Relaxed structures from a DFT study of SiH3Cl adsorbed on Si-terminated NiSi2(111) precovered with 3.3 (EtCp) per nm²

They can include metastable forms and reference structures, such as a clean host or a free molecule. Learned potentials proposed many of the starting structures, and made any amorphous part.

A slab (C35ClH48Ni48Si97), relaxed in rev-vdW-DF2 with the first 72 atoms held:
229
Lattice="13.3188 0 0 -6.6594 11.5344 0 0 0 32.5" pbc="T T F"
Si 2.22 0 6
Si 8.879 0 6
Si -1.11 1.922 6
Si 5.549 1.922 6
Si 2.22 3.845 6
Si 8.879 3.845 6
Si -1.11 5.767 6
Si 5.55 5.767 6
Si -4.44 7.69 6
Si 2.22 7.69 6
Si -1.11 9.612 6
Si 5.55 9.612 6
Ni 4.44 0 6.785
Ni 11.099 0 6.785
Ni 1.11 1.922 6.785
Ni 7.769 1.922 6.785
Ni -2.22 3.845 6.785
Ni 4.44 3.845 6.785
Ni 1.11 5.767 6.785
Ni 7.769 5.767 6.785
Ni -2.22 7.69 6.785
Ni 4.44 7.69 6.785
Ni -5.549 9.612 6.785
Ni 1.11 9.612 6.785
Si 0 0 7.57
Si 6.659 0 7.57
Si 3.33 1.922 7.57
Si 9.989 1.922 7.57
Si 0 3.845 7.57
Si 6.659 3.845 7.57
Si -3.33 5.767 7.57
Si 3.33 5.767 7.57
Si 0 7.69 7.57
Si 6.659 7.69 7.57
Si -3.33 9.612 7.57
Si 3.33 9.612 7.57
Si 4.44 0 9.139
Si 11.099 0 9.139
Si 1.11 1.922 9.139
Si 7.769 1.922 9.139
Si -2.22 3.845 9.139
Si 4.44 3.845 9.139
Si 1.11 5.767 9.139
Si 7.769 5.767 9.139
Si -2.22 7.69 9.139
Si 4.44 7.69 9.139
Si -5.549 9.612 9.139
Si 1.11 9.612 9.139
Ni 0 0 9.924
Ni 6.659 0 9.924
Ni 3.33 1.922 9.924
Ni 9.989 1.922 9.924
Ni 0 3.845 9.924
Ni 6.659 3.845 9.924
Ni -3.33 5.767 9.924
Ni 3.33 5.767 9.924
Ni 0 7.69 9.924
Ni 6.659 7.69 9.924
Ni -3.33 9.612 9.924
Ni 3.33 9.612 9.924
Si 2.22 0 10.709
Si 8.879 0 10.709
Si -1.11 1.922 10.709
Si 5.549 1.922 10.709
Si 2.22 3.845 10.709
Si 8.879 3.845 10.709
Si -1.11 5.767 10.709
Si 5.55 5.767 10.709
Si -4.44 7.69 10.709
Si 2.22 7.69 10.709
Si -1.11 9.612 10.709
Si 5.55 9.612 10.709
Si 0.048 0.017 12.298
Si 6.64 0.006 12.297
Si 3.314 1.913 12.3
Si 10.014 1.941 12.277
Si 6.665 3.843 12.303
Si -0.004 3.869 12.285
Si -3.308 5.784 12.294
Si 3.324 5.771 12.284
Si -0.015 7.697 12.308
Si 6.671 7.711 12.288
Si -3.329 9.627 12.291
Si 3.338 9.623 12.284
Ni 8.885 0.024 13.026
Ni -1.091 1.937 13.024
Ni 2.206 3.855 13.031
Ni 8.912 3.852 13.023
Ni 5.545 5.777 13.038
Ni -4.427 7.706 13.008
Ni 2.22 7.685 13.022
Ni 5.567 9.643 13.008
Ni 5.52 1.913 13.05
Ni -1.109 5.775 13.09
Ni -1.139 9.625 13.058
Ni -4.395 11.513 13.161
Si 1.1 9.609 13.745
Si 11.122 0.012 13.787
Si 1.114 1.923 13.833
Si 7.755 1.951 13.793
Si 4.421 3.838 13.797
Si 7.791 5.774 13.756
Si 4.44 7.725 13.781
Si -2.209 3.833 13.877
Si 1.113 5.772 13.877
Si -2.236 7.698 13.871
Si 7.758 9.58 13.904
Si -2.178 11.53 14.002
Si 8.883 0.051 15.378
Si -1.07 1.923 15.431
Si 2.197 3.849 15.445
Si 5.535 5.808 15.416
Si 5.54 9.654 15.444
Si 5.518 1.951 15.519
Si 8.919 3.875 15.494
Si -1.095 5.762 15.548
Si 2.208 7.679 15.49
Si 8.875 7.677 15.458
Si -1.123 9.588 15.528
Si -4.376 11.466 15.58
Ni 11.086 0.049 16.042
Ni 7.705 2.038 16.041
Ni 7.805 5.784 15.985
Ni 4.398 7.791 16.023
Ni 1.088 9.593 15.969
Ni 1.143 1.878 16.101
Ni 4.407 3.878 16.056
Ni -2.235 7.69 16.145
Ni 11.126 3.793 16.162
Ni 1.147 5.749 16.173
Ni 7.715 9.526 16.198
Ni -2.023 11.522 16.416
Si 3.317 1.975 16.916
Si 0.032 3.806 16.931
Si 3.243 9.715 16.908
Si 6.613 11.515 16.922
Si 7.084 0.016 17.047
Si 9.883 1.875 16.968
Si 6.611 4.012 16.962
Si -3.316 5.754 16.981
Si 3.444 5.828 16.98
Si 0.049 7.704 16.969
Si -3.393 9.549 17.002
Si 6.479 7.433 17.075
C 4.316 0.016 18.471
C 5.821 6.328 18.62
C 1.67 11.532 18.627
C 3.498 1.279 18.748
C 2.676 10.329 18.721
C 9.262 1.249 18.76
H 9.197 4.491 18.808
C 6.408 4.892 18.764
C 4.282 6.087 18.77
C -3.264 10.359 18.785
C 9.844 5.385 18.912
H -1.01 6.943 18.909
C -0.072 7.538 18.909
H -1.396 11.53 19.026
H 8.755 2.109 19.228
H 7.417 4.912 19.184
H 3.755 6.956 19.194
H 2.214 9.444 19.183
H 5.365 9.448 19.186
H 4.013 2.059 19.318
H 1.104 2.614 19.285
H 1.302 5.77 19.307
C -4.498 10.982 19.319
C 2.226 0.803 19.351
H -1.567 4.24 19.405
H 8.322 7.016 19.4
C 10.428 0.715 19.512
H 6.123 6.865 19.544
H -2.842 9.589 19.451
H -0.911 9.57 19.506
C 3.833 10.899 19.483
H 1.057 11.492 19.549
C 4.241 4.873 19.644
C 0.964 6.752 19.633
C 5.428 4.218 19.665
C -2.255 5.037 19.687
C 9.235 6.498 19.689
H -5.35 10.4 19.674
H 6.171 2.216 19.773
C -0.244 8.751 19.751
H 11.206 1.36 19.929
C 1.223 1.737 19.949
H 0.235 1.247 19.988
C 4.952 10.058 20.016
H 3.34 4.555 20.176
H 5.768 10.722 20.35
C 5.836 3.017 20.464
C -2.177 5.854 20.773
C -3.306 6.776 20.777
C 1.303 7.413 20.771
H 7.876 3.686 20.922
H 3.723 8.463 20.865
C 0.561 8.671 20.851
H 4.977 2.616 21.027
H 7.94 8.657 21.012
H -0.438 11.33 21.124
C 4.54 9.132 21.167
C 1.624 2.208 21.356
H 2.623 2.67 21.356
C 6.981 3.317 21.444
H -1.375 5.862 21.515
H 2.003 7.062 21.532
H 5.386 8.506 21.49
H -2.9 8.7 21.611
H 11.627 2.674 21.744
H 0.91 2.955 21.734
C -3.536 7.821 21.828
H 1.716 10.181 21.813
C 0.739 9.678 21.949
H 7.266 2.41 21.997
C 8.325 8.257 21.962
H 4.197 9.718 22.033
C -0.361 10.734 22.047
H 1.647 1.363 22.06
H 6.681 4.087 22.171
H 7.687 7.406 22.245
H -1.345 10.273 22.225
H 9.652 3.819 22.653
H -5.109 9.043 22.722
H -3.171 7.436 22.797
Si 10.767 2.883 22.935
H 0.825 9.143 22.911
H -0.156 11.433 22.872
Cl 9.948 1.048 23.462
H -1.733 3.37 24.078

A slab (C35ClH48Ni48Si97), relaxed in rev-vdW-DF2 with the first 72 atoms held:
229
Lattice="13.3188 0 0 -6.6594 11.5344 0 0 0 32.5" pbc="T T F"
Si 2.22 0 6
Si 8.879 0 6
Si -1.11 1.922 6
Si 5.549 1.922 6
Si 2.22 3.845 6
Si 8.879 3.845 6
Si -1.11 5.767 6
Si 5.55 5.767 6
Si -4.44 7.69 6
Si 2.22 7.69 6
Si -1.11 9.612 6
Si 5.55 9.612 6
Ni 4.44 0 6.785
Ni 11.099 0 6.785
Ni 1.11 1.922 6.785
Ni 7.769 1.922 6.785
Ni -2.22 3.845 6.785
Ni 4.44 3.845 6.785
Ni 1.11 5.767 6.785
Ni 7.769 5.767 6.785
Ni -2.22 7.69 6.785
Ni 4.44 7.69 6.785
Ni -5.549 9.612 6.785
Ni 1.11 9.612 6.785
Si 0 0 7.57
Si 6.659 0 7.57
Si 3.33 1.922 7.57
Si 9.989 1.922 7.57
Si 0 3.845 7.57
Si 6.659 3.845 7.57
Si -3.33 5.767 7.57
Si 3.33 5.767 7.57
Si 0 7.69 7.57
Si 6.659 7.69 7.57
Si -3.33 9.612 7.57
Si 3.33 9.612 7.57
Si 4.44 0 9.139
Si 11.099 0 9.139
Si 1.11 1.922 9.139
Si 7.769 1.922 9.139
Si -2.22 3.845 9.139
Si 4.44 3.845 9.139
Si 1.11 5.767 9.139
Si 7.769 5.767 9.139
Si -2.22 7.69 9.139
Si 4.44 7.69 9.139
Si -5.549 9.612 9.139
Si 1.11 9.612 9.139
Ni 0 0 9.924
Ni 6.659 0 9.924
Ni 3.33 1.922 9.924
Ni 9.989 1.922 9.924
Ni 0 3.845 9.924
Ni 6.659 3.845 9.924
Ni -3.33 5.767 9.924
Ni 3.33 5.767 9.924
Ni 0 7.69 9.924
Ni 6.659 7.69 9.924
Ni -3.33 9.612 9.924
Ni 3.33 9.612 9.924
Si 2.22 0 10.709
Si 8.879 0 10.709
Si -1.11 1.922 10.709
Si 5.549 1.922 10.709
Si 2.22 3.845 10.709
Si 8.879 3.845 10.709
Si -1.11 5.767 10.709
Si 5.55 5.767 10.709
Si -4.44 7.69 10.709
Si 2.22 7.69 10.709
Si -1.11 9.612 10.709
Si 5.55 9.612 10.709
Si 0.05 0.017 12.298
Si 6.641 0.006 12.298
Si 3.315 1.913 12.3
Si 10.014 1.94 12.278
Si 6.665 3.843 12.303
Si -0.004 3.869 12.286
Si -3.308 5.784 12.294
Si 3.324 5.772 12.284
Si -0.014 7.699 12.307
Si 6.671 7.711 12.288
Si -3.328 9.626 12.292
Si 3.338 9.624 12.284
Ni 8.885 0.024 13.027
Ni -1.09 1.936 13.024
Ni 2.207 3.855 13.03
Ni 8.912 3.852 13.022
Ni 5.545 5.777 13.037
Ni -4.427 7.705 13.009
Ni 2.22 7.686 13.022
Ni 5.568 9.643 13.006
Ni 5.52 1.913 13.05
Ni -1.108 5.777 13.089
Ni -1.138 9.625 13.057
Ni -4.394 11.513 13.162
Si 11.123 0.011 13.785
Si 1.116 1.922 13.834
Si 7.754 1.951 13.796
Si 4.422 3.838 13.798
Si 7.79 5.773 13.756
Si 4.44 7.726 13.779
Si 1.099 9.609 13.753
Si -2.209 3.833 13.871
Si 1.114 5.773 13.874
Si -2.235 7.699 13.87
Si 7.759 9.58 13.904
Si -2.176 11.53 14.005
Si 8.883 0.05 15.38
Si -1.067 1.92 15.43
Si 2.199 3.849 15.444
Si 5.534 5.809 15.416
Si 5.543 9.654 15.442
Si 5.52 1.952 15.52
Si 8.919 3.877 15.491
Si -1.094 5.764 15.546
Si 2.206 7.683 15.489
Si 8.875 7.675 15.461
Si -1.122 9.588 15.528
Si -4.371 11.467 15.583
Ni 11.087 0.045 16.04
Ni 7.706 2.04 16.044
Ni 7.802 5.782 15.986
Ni 4.398 7.794 16.02
Ni 1.086 9.595 15.979
Ni 1.147 1.878 16.102
Ni 4.408 3.88 16.057
Ni -2.235 7.69 16.144
Ni -2.189 3.793 16.152
Ni 1.148 5.751 16.168
Ni 7.718 9.525 16.198
Ni -2.017 11.522 16.421
Si 3.324 1.977 16.92
Si 0.034 3.807 16.926
Si 3.24 9.714 16.917
Si 6.615 11.514 16.919
Si 9.889 1.879 16.952
Si 6.607 4.015 16.978
Si -3.314 5.75 16.975
Si 3.441 5.831 16.97
Si 0.048 7.702 16.973
Si -3.39 9.551 17.005
Si 7.094 0.021 17.061
Si 6.481 7.435 17.071
C 4.327 0.013 18.478
C 8.35 0.014 18.639
C 5.814 6.34 18.618
C 9.298 1.257 18.748
C 2.679 10.336 18.738
C 3.519 1.283 18.754
H 9.17 4.492 18.786
C 6.393 4.902 18.78
C 4.271 6.106 18.758
C -3.263 10.363 18.788
C 9.838 5.37 18.894
H -1.009 6.909 18.906
C -0.076 7.514 18.908
H -1.386 11.517 19.034
H 8.809 2.122 19.23
H 7.401 4.92 19.209
H 3.744 6.981 19.168
H 5.376 9.437 19.161
H 2.21 9.457 19.209
H 4.043 2.061 19.319
H 1.125 2.631 19.273
H 1.314 5.755 19.29
C -4.495 10.995 19.315
C 2.241 0.816 19.353
H -1.607 4.169 19.391
H 8.35 7.029 19.396
C 10.479 0.716 19.475
H 6.11 6.882 19.541
H -0.944 9.527 19.535
H -2.852 9.589 19.457
C 3.856 10.896 19.473
C 4.219 4.905 19.647
C 0.959 6.726 19.632
H 1.077 11.526 19.561
C 5.403 4.248 19.687
C -2.277 4.979 19.677
C 9.247 6.484 19.686
H -5.354 10.42 19.66
H 11.302 1.351 19.815
C -0.27 8.71 19.77
H 0.242 1.26 19.949
C 1.23 1.75 19.936
H 6.25 2.293 19.935
C 4.967 10.041 19.998
H 3.317 4.603 20.186
H 5.788 10.691 20.343
C 5.807 3.097 20.558
C -2.198 5.766 20.783
C -3.304 6.716 20.792
C 1.27 7.363 20.791
H 3.713 8.447 20.819
C 0.508 8.608 20.886
H 8.033 8.699 21.012
H 4.926 2.666 21.06
C 4.538 9.102 21.133
H 7.762 3.893 21.179
H -0.297 11.341 21.15
C 1.591 2.216 21.354
H 2.576 2.705 21.38
H -1.421 5.721 21.549
H 5.375 8.463 21.453
H 10.25 2.757 21.619
C 6.829 3.518 21.627
H 1.96 7.002 21.557
H 0.848 2.939 21.726
H -2.831 8.587 21.7
C -3.522 7.739 21.866
H 8.858 0.769 22.036
C 8.361 8.248 21.961
C 0.615 9.562 22.038
H 4.197 9.677 22.008
H -1.435 10.317 22.048
C -0.403 10.7 22.04
H 1.622 1.365 22.051
H 1.639 9.982 22.058
H 7.67 7.423 22.194
H 7.081 2.668 22.278
H 6.417 4.32 22.258
Si 10.029 1.566 22.48
H 11.254 0.728 22.581
H -5.06 9.014 22.744
H -3.215 7.304 22.834
H -0.272 11.341 22.924
H 0.526 8.987 22.979
Cl 9.601 2.264 24.396

A slab (C35ClH48Ni48Si97), relaxed in rev-vdW-DF2 with the first 72 atoms held:
229
Lattice="13.3188 0 0 -6.6594 11.5344 0 0 0 32.5" pbc="T T F"
Si 2.22 0 6
Si 8.879 0 6
Si -1.11 1.922 6
Si 5.549 1.922 6
Si 2.22 3.845 6
Si 8.879 3.845 6
Si -1.11 5.767 6
Si 5.55 5.767 6
Si -4.44 7.69 6
Si 2.22 7.69 6
Si -1.11 9.612 6
Si 5.55 9.612 6
Ni 4.44 0 6.785
Ni 11.099 0 6.785
Ni 1.11 1.922 6.785
Ni 7.769 1.922 6.785
Ni -2.22 3.845 6.785
Ni 4.44 3.845 6.785
Ni 1.11 5.767 6.785
Ni 7.769 5.767 6.785
Ni -2.22 7.69 6.785
Ni 4.44 7.69 6.785
Ni -5.549 9.612 6.785
Ni 1.11 9.612 6.785
Si 0 0 7.57
Si 6.659 0 7.57
Si 3.33 1.922 7.57
Si 9.989 1.922 7.57
Si 0 3.845 7.57
Si 6.659 3.845 7.57
Si -3.33 5.767 7.57
Si 3.33 5.767 7.57
Si 0 7.69 7.57
Si 6.659 7.69 7.57
Si -3.33 9.612 7.57
Si 3.33 9.612 7.57
Si 4.44 0 9.139
Si 11.099 0 9.139
Si 1.11 1.922 9.139
Si 7.769 1.922 9.139
Si -2.22 3.845 9.139
Si 4.44 3.845 9.139
Si 1.11 5.767 9.139
Si 7.769 5.767 9.139
Si -2.22 7.69 9.139
Si 4.44 7.69 9.139
Si -5.549 9.612 9.139
Si 1.11 9.612 9.139
Ni 0 0 9.924
Ni 6.659 0 9.924
Ni 3.33 1.922 9.924
Ni 9.989 1.922 9.924
Ni 0 3.845 9.924
Ni 6.659 3.845 9.924
Ni -3.33 5.767 9.924
Ni 3.33 5.767 9.924
Ni 0 7.69 9.924
Ni 6.659 7.69 9.924
Ni -3.33 9.612 9.924
Ni 3.33 9.612 9.924
Si 2.22 0 10.709
Si 8.879 0 10.709
Si -1.11 1.922 10.709
Si 5.549 1.922 10.709
Si 2.22 3.845 10.709
Si 8.879 3.845 10.709
Si -1.11 5.767 10.709
Si 5.55 5.767 10.709
Si -4.44 7.69 10.709
Si 2.22 7.69 10.709
Si -1.11 9.612 10.709
Si 5.55 9.612 10.709
Si 0.051 0.017 12.297
Si 6.638 0.009 12.298
Si 3.316 1.914 12.3
Si 10.014 1.941 12.276
Si 6.666 3.84 12.303
Si -0.003 3.869 12.284
Si -3.306 5.782 12.295
Si 3.325 5.768 12.284
Si -0.015 7.699 12.309
Si 6.671 7.706 12.287
Si -3.329 9.626 12.293
Si 3.338 9.624 12.284
Ni 8.883 0.028 13.025
Ni -1.09 1.937 13.021
Ni 8.914 3.849 13.021
Ni 2.206 3.854 13.031
Ni 5.545 5.77 13.04
Ni -4.427 7.701 13.007
Ni 2.221 7.684 13.023
Ni 5.57 9.642 13.005
Ni 5.519 1.916 13.052
Ni -1.106 5.774 13.091
Ni -1.142 9.629 13.064
Ni -4.393 11.515 13.159
Si 1.1 9.611 13.739
Si 11.122 0.013 13.776
Si 1.116 1.922 13.832
Si 7.751 1.954 13.801
Si 4.418 3.835 13.818
Si 7.791 5.768 13.757
Si 4.444 7.72 13.767
Si -2.208 3.833 13.875
Si 1.115 5.772 13.882
Si -2.234 7.696 13.87
Si 7.765 9.579 13.898
Si 4.481 0.003 14.01
Si 8.88 0.052 15.374
Si -1.07 1.921 15.427
Si 2.194 3.844 15.442
Si 5.536 5.801 15.42
Si 5.549 9.653 15.435
Si 5.513 1.961 15.53
Si 8.922 3.87 15.493
Si 2.214 7.678 15.491
Si 8.878 7.667 15.457
Si -1.128 9.596 15.539
Si -1.09 5.76 15.551
Si -4.371 11.467 15.581
Ni 11.087 0.045 16.029
Ni 7.807 5.772 15.987
Ni 4.41 7.791 16.005
Ni 1.087 9.591 15.961
Ni 1.139 1.872 16.099
Ni 7.7 2.042 16.051
Ni 4.394 3.88 16.085
Ni -2.233 7.684 16.144
Ni -2.187 3.792 16.158
Ni 1.154 5.75 16.181
Ni 7.727 9.519 16.191
Ni 4.626 0.004 16.43
Si 3.298 1.976 16.947
Si 0.038 3.804 16.931
Si 3.248 9.71 16.887
Si 6.611 11.496 16.905
Si 7.088 0.013 17.049
Si 9.888 1.87 16.956
Si 6.595 4.022 16.999
Si -3.314 5.747 16.984
Si 3.454 5.845 16.993
Si 6.51 7.455 17.041
Si 0.051 7.708 16.966
Si -3.383 9.544 17.004
C 4.288 0.043 18.486
C 5.854 6.395 18.606
C 1.689 11.516 18.619
C 9.287 1.229 18.745
C 2.689 10.31 18.704
C 3.421 1.273 18.783
H 9.212 4.47 18.809
C 6.391 4.937 18.791
C 4.307 6.212 18.764
C -3.235 10.345 18.794
C 9.863 5.361 18.915
H -1.01 6.989 18.919
C -0.066 7.574 18.908
H 5.242 0.063 19.028
H 0.358 1.813 19.088
H 3.804 7.119 19.131
H 8.782 2.086 19.222
H 7.399 4.926 19.222
H 2.228 9.424 19.166
H 5.334 9.367 19.166
H -1.526 4.228 19.347
H 1.292 5.798 19.312
C 2.166 0.732 19.381
H 3.913 2.054 19.375
H -2.775 9.579 19.437
C -4.482 10.908 19.352
C 10.459 0.69 19.484
H 6.17 6.94 19.521
H 8.342 6.973 19.463
H -0.877 9.624 19.494
C 3.855 10.873 19.457
H 1.082 11.479 19.544
C 0.964 6.784 19.635
C 5.386 4.343 19.725
C -2.218 5.009 19.66
C 4.238 5.059 19.705
C 9.265 6.458 19.724
C -0.225 8.794 19.744
H -5.298 10.284 19.719
H 1.94 3.528 19.817
H 11.256 1.326 19.88
C 1.045 1.565 19.924
C 4.968 10.023 19.983
H 6.334 2.454 20.086
H 3.357 4.837 20.308
H 5.813 10.674 20.259
H 0.46 0.954 20.631
C 1.478 2.876 20.572
C 5.748 3.213 20.641
C -2.12 5.811 20.757
C -3.256 6.725 20.8
C 1.308 7.446 20.771
C 0.576 8.71 20.846
H 3.728 8.499 20.944
H 4.845 2.709 21.022
H 9.477 3.101 21.049
H 0.613 3.413 20.988
H 7.996 8.607 21.105
H -0.389 11.387 21.106
C 4.572 9.159 21.188
H 2.205 2.716 21.384
H 7.443 4.301 21.507
H -1.298 5.819 21.476
H 2.003 7.09 21.535
H 5.412 8.526 21.511
H -2.834 8.63 21.665
C 6.57 3.719 21.84
H 1.738 10.209 21.819
C -3.47 7.749 21.874
C 0.753 9.717 21.943
H -1.585 2.797 21.987
C 8.394 8.184 22.039
H 4.273 9.793 22.037
C -0.334 10.787 22.028
H -1.327 10.338 22.187
Si 10.293 3.013 22.28
H 7.758 7.327 22.311
H 6.928 2.881 22.457
H 5.952 4.377 22.469
H -3.091 7.342 22.829
H -5.026 8.951 22.82
H 0.821 9.183 22.908
H -0.133 11.481 22.856
H 10.093 4.197 23.155
Cl 9.63 1.338 23.335

A slab (C35ClH48Ni48Si97), relaxed in rev-vdW-DF2 with the first 72 atoms held:
229
Lattice="13.3188 0 0 -6.6594 11.5344 0 0 0 32.5" pbc="T T F"
Si 2.22 0 6
Si 8.879 0 6
Si -1.11 1.922 6
Si 5.55 1.922 6
Si 2.22 3.845 6
Si 8.879 3.845 6
Si -1.11 5.767 6
Si 5.55 5.767 6
Si -4.44 7.69 6
Si 2.22 7.69 6
Si -1.11 9.612 6
Si 5.55 9.612 6
Ni 4.44 0 6.785
Ni 11.099 0 6.785
Ni 1.11 1.922 6.785
Ni 7.769 1.922 6.785
Ni -2.22 3.845 6.785
Ni 4.44 3.845 6.785
Ni 1.11 5.767 6.785
Ni 7.769 5.767 6.785
Ni -2.22 7.69 6.785
Ni 4.44 7.69 6.785
Ni -5.55 9.612 6.785
Ni 1.11 9.612 6.785
Si 0 0 7.57
Si 6.659 0 7.57
Si 3.33 1.922 7.57
Si 9.989 1.922 7.57
Si 0 3.845 7.57
Si 6.659 3.845 7.57
Si -3.33 5.767 7.57
Si 3.33 5.767 7.57
Si 0 7.69 7.57
Si 6.659 7.69 7.57
Si -3.33 9.612 7.57
Si 3.33 9.612 7.57
Si 4.44 0 9.139
Si 11.099 0 9.139
Si 1.11 1.922 9.139
Si 7.769 1.922 9.139
Si -2.22 3.845 9.139
Si 4.44 3.845 9.139
Si 1.11 5.767 9.139
Si 7.769 5.767 9.139
Si -2.22 7.69 9.139
Si 4.44 7.69 9.139
Si -5.55 9.612 9.139
Si 1.11 9.612 9.139
Ni 0 0 9.924
Ni 6.659 0 9.924
Ni 3.33 1.922 9.924
Ni 9.989 1.922 9.924
Ni 0 3.845 9.924
Ni 6.659 3.845 9.924
Ni -3.33 5.767 9.924
Ni 3.33 5.767 9.924
Ni 0 7.69 9.924
Ni 6.659 7.69 9.924
Ni -3.33 9.612 9.924
Ni 3.33 9.612 9.924
Si 2.22 0 10.709
Si 8.879 0 10.709
Si -1.11 1.922 10.709
Si 5.55 1.922 10.709
Si 2.22 3.845 10.709
Si 8.879 3.845 10.709
Si -1.11 5.767 10.709
Si 5.55 5.767 10.709
Si -4.44 7.69 10.709
Si 2.22 7.69 10.709
Si -1.11 9.612 10.709
Si 5.55 9.612 10.709
Si 0.049 0.016 12.298
Si 6.64 0.006 12.297
Si 3.314 1.912 12.3
Si 10.014 1.94 12.277
Si 6.665 3.842 12.303
Si -0.004 3.868 12.285
Si -3.308 5.784 12.294
Si 3.324 5.771 12.284
Si -0.015 7.697 12.308
Si 6.671 7.711 12.288
Si -3.329 9.626 12.291
Si 3.338 9.623 12.284
Ni 8.885 0.024 13.026
Ni -1.091 1.936 13.023
Ni 2.207 3.855 13.03
Ni 8.912 3.851 13.023
Ni 5.545 5.777 13.038
Ni -4.427 7.706 13.008
Ni 2.22 7.685 13.022
Ni 5.567 9.642 13.008
Ni 5.52 1.912 13.051
Ni -1.109 5.775 13.09
Ni -1.139 9.624 13.058
Ni -4.395 11.513 13.161
Si 1.1 9.608 13.747
Si 11.122 0.012 13.787
Si 1.115 1.922 13.833
Si 7.755 1.95 13.794
Si 4.421 3.837 13.797
Si 7.791 5.773 13.756
Si 4.44 7.724 13.781
Si -2.209 3.832 13.875
Si 1.113 5.772 13.877
Si -2.236 7.698 13.872
Si 7.758 9.58 13.904
Si -2.178 11.529 14.003
Si 8.882 0.049 15.378
Si -1.069 1.921 15.43
Si 2.198 3.848 15.444
Si 5.535 5.808 15.416
Si 5.54 9.654 15.444
Si 5.519 1.95 15.519
Si 8.919 3.874 15.493
Si -1.095 5.761 15.548
Si 2.208 7.679 15.491
Si 8.875 7.676 15.458
Si -1.123 9.587 15.529
Si -4.375 11.465 15.581
Ni 11.086 0.048 16.042
Ni 7.705 2.037 16.042
Ni 7.806 5.783 15.985
Ni 4.398 7.79 16.023
Ni 1.088 9.591 15.971
Ni 1.144 1.877 16.1
Ni 4.407 3.878 16.056
Ni -2.236 7.688 16.146
Ni 11.127 3.791 16.16
Ni 1.147 5.748 16.173
Ni 7.715 9.525 16.198
Ni -2.023 11.52 16.418
Si 3.319 1.975 16.917
Si 0.033 3.804 16.929
Si 3.243 9.714 16.909
Si 6.613 11.515 16.921
Si 7.085 0.015 17.049
Si 9.884 1.873 16.967
Si 6.611 4.012 16.963
Si -3.315 5.75 16.98
Si 3.445 5.828 16.98
Si 0.048 7.701 16.971
Si -3.393 9.549 17.004
Si 6.481 7.433 17.074
C 4.314 0.015 18.473
C 5.822 6.33 18.62
C 1.672 11.531 18.629
C 3.501 1.28 18.749
C 2.678 10.329 18.722
C 9.263 1.249 18.761
H 9.187 4.484 18.798
C 6.409 4.894 18.764
C 4.283 6.088 18.77
C -3.269 10.36 18.787
C 9.844 5.37 18.908
H -1.013 6.932 18.91
C -0.077 7.53 18.91
H -1.397 11.525 19.027
H 8.756 2.109 19.229
H 7.418 4.914 19.185
H 3.756 6.958 19.193
H 2.217 9.444 19.186
H 5.37 9.452 19.184
H 4.017 2.059 19.318
H 1.109 2.622 19.279
H 1.304 5.767 19.308
C -4.503 10.987 19.317
C 2.226 0.808 19.35
H -1.581 4.199 19.393
H 8.34 7.013 19.409
C 10.429 0.716 19.513
H 6.125 6.867 19.544
H -2.85 9.591 19.456
H -0.922 9.56 19.507
C 3.835 10.899 19.483
C 4.242 4.876 19.645
C 0.963 6.749 19.634
H 1.059 11.491 19.551
C 5.429 4.221 19.667
C -2.259 5.002 19.68
C 9.247 6.484 19.694
H -5.358 10.408 19.668
H 6.178 2.221 19.782
C -0.252 8.743 19.751
H 11.207 1.361 19.93
C 1.223 1.744 19.945
H 0.234 1.257 19.98
C 4.956 10.06 20.016
H 3.341 4.559 20.178
H 5.77 10.725 20.35
C 5.839 3.023 20.47
C -2.171 5.809 20.772
C -3.29 6.744 20.784
C 1.303 7.413 20.77
C 0.556 8.668 20.849
H 7.876 3.698 20.936
H 3.733 8.459 20.863
H 4.979 2.621 21.031
H 8.005 8.681 21.014
H -0.434 11.332 21.116
C 4.548 9.131 21.166
C 1.62 2.216 21.352
H 2.619 2.676 21.357
C 6.978 3.329 21.454
H -1.37 5.801 21.515
H 2.005 7.065 21.53
H 5.396 8.509 21.488
H -2.841 8.647 21.642
H 0.905 2.963 21.728
H 11.608 2.627 21.822
C -3.505 7.784 21.843
H 1.711 10.175 21.813
C 0.732 9.676 21.946
H 7.262 2.425 22.013
C 8.367 8.259 21.963
H 4.202 9.715 22.032
C -0.364 10.736 22.039
H 1.639 1.371 22.057
H 6.673 4.102 22.175
H 7.703 7.422 22.229
H -1.351 10.279 22.212
H 9.66 3.804 22.741
H -5.054 9.039 22.733
H -3.162 7.379 22.811
H 0.812 9.142 22.91
H -0.161 11.434 22.864
Si 10.726 2.806 23.002
Cl 9.819 0.981 23.407
H -1.788 3.195 24.191
